Relaxed structures: CdSe/Zn0.375Cd0.5625Mg0.0625Se on Zn0.125Cd0.875Se(001)

Each layer is strained to the substrate's lattice, and an alloy is one quasirandom cell.

Bulk Zn0.375Cd0.5625Mg0.0625Se, strained in its (001) plane (9 Cd, 1 Mg, 16 Se and 6 Zn atoms), relaxed in r2SCAN+rVV10:
32
Lattice="8.5659 0 0 0 8.5659 0 0 0 11.4766" pbc="T T T"
Cd 0.058 4.298 0.769
Cd 4.214 4.299 0.778
Zn 0.038 8.552 0.774
Cd 4.215 8.557 0.779
Se 6.53 8.563 2.079
Se 6.421 4.285 2.211
Se 2.007 0.001 2.28
Se 2.134 4.285 2.421
Zn 2.091 2.097 3.655
Cd 6.468 2.096 3.668
Zn 2.09 6.472 3.651
Cd 6.464 6.47 3.665
Se 4.165 2.021 4.999
Se 4.166 6.544 4.987
Se 0.116 2.141 5.13
Se 0.11 6.427 5.115
Zn 0.052 4.291 6.408
Cd 4.241 4.286 6.396
Zn 0.049 8.561 6.401
Zn 4.232 8.56 6.388
Se 6.424 8.564 7.614
Se 6.547 4.287 7.741
Se 2.143 8.511 7.734
Se 2.024 4.326 7.859
Cd 6.481 2.096 9.244
Cd 2.105 2.091 9.259
Mg 2.113 6.457 9.271
Cd 6.481 6.473 9.259
Se 4.289 2.147 10.728
Se 4.24 6.427 10.683
Se 0.068 6.547 10.816
Se 0.014 2.022 10.864

A superlattice of the two layers (38 Cd, 1 Mg, 48 Se and 9 Zn atoms), relaxed in r2SCAN:
96
Lattice="8.5659 0 0 0 8.5659 0 0 0 35.8088" pbc="T T T"
Cd 0.041 0.005 0.849
Cd 4.239 0.005 0.825
Cd 0.041 4.282 0.835
Cd 4.237 4.282 0.78
Se 6.416 0.003 2.328
Se 6.407 4.284 2.305
Se 2.148 0.004 2.43
Se 2.156 4.284 2.407
Cd 6.42 2.151 3.883
Cd 2.146 6.421 3.949
Cd 6.419 6.42 3.881
Cd 2.147 2.15 3.952
Se 4.305 2.146 5.469
Se 8.546 2.147 5.459
Se 4.304 6.425 5.467
Se 8.546 6.425 5.457
Cd 4.292 0.002 7.014
Cd 8.561 0.003 7.008
Cd 4.292 4.286 7.016
Cd 8.561 4.286 7.011
Se 2.143 0.002 8.555
Se 6.427 0.002 8.567
Se 2.143 4.286 8.553
Se 6.427 4.286 8.565
Cd 2.148 2.146 10.108
Cd 6.423 2.146 10.11
Cd 2.148 6.425 10.108
Cd 6.423 6.425 10.111
Se 0.001 2.148 11.65
Se 4.288 2.156 11.666
Se 0.001 6.422 11.65
Se 4.288 6.414 11.666
Cd 4.297 0.002 13.198
Cd 8.557 0.002 13.19
Cd 4.297 4.285 13.243
Cd 8.559 4.285 13.205
Se 2.14 0.002 14.715
Se 6.432 0.002 14.759
Se 2.126 4.284 14.759
Se 6.447 4.284 14.801
Cd 2.114 2.124 16.281
Cd 6.462 2.124 16.34
Cd 2.116 6.445 16.28
Cd 6.46 6.444 16.338
Se 4.26 2.149 17.808
Se 4.261 6.42 17.811
Se 0.034 2.028 17.908
Se 0.033 6.535 17.909
Cd 4.21 0.004 19.339
Cd 0.062 4.281 19.325
Zn 0.044 8.563 19.32
Cd 4.205 4.283 19.355
Se 6.538 0.006 20.627
Se 2.001 0.001 20.838
Se 6.424 4.273 20.772
Se 2.125 4.278 20.991
Zn 2.087 2.092 22.225
Cd 6.471 2.092 22.235
Zn 2.087 6.468 22.213
Cd 6.466 6.469 22.207
Se 4.168 6.54 23.538
Se 4.164 2.016 23.561
Se 0.114 2.136 23.701
Se 0.104 6.422 23.673
Zn 4.228 8.552 24.941
Zn 0.05 4.289 24.975
Cd 4.237 4.285 24.955
Zn 0.044 8.551 24.96
Se 6.419 8.558 26.169
Se 6.543 4.282 26.302
Se 2.14 8.506 26.288
Se 2.021 4.332 26.423
Cd 2.101 2.088 27.811
Cd 6.483 2.087 27.799
Mg 2.105 6.466 27.826
Cd 6.479 6.471 27.813
Se 4.232 6.43 29.222
Se 4.287 2.14 29.273
Se 0.014 2.008 29.422
Se 0.068 6.557 29.37
Cd 0.054 4.297 30.778
Cd 4.209 4.301 30.786
Zn 0.04 8.548 30.829
Cd 4.216 8.554 30.8
Se 6.519 8.554 32.124
Se 6.416 4.292 32.211
Se 2.029 8.563 32.327
Se 2.131 4.287 32.42
Zn 2.114 2.117 33.674
Cd 6.438 2.113 33.678
Zn 2.113 6.451 33.681
Cd 6.436 6.451 33.701
Se 4.162 2.125 35.048
Se 0.109 2.137 35.098
Se 0.113 6.432 35.108
Se 4.157 6.445 35.06
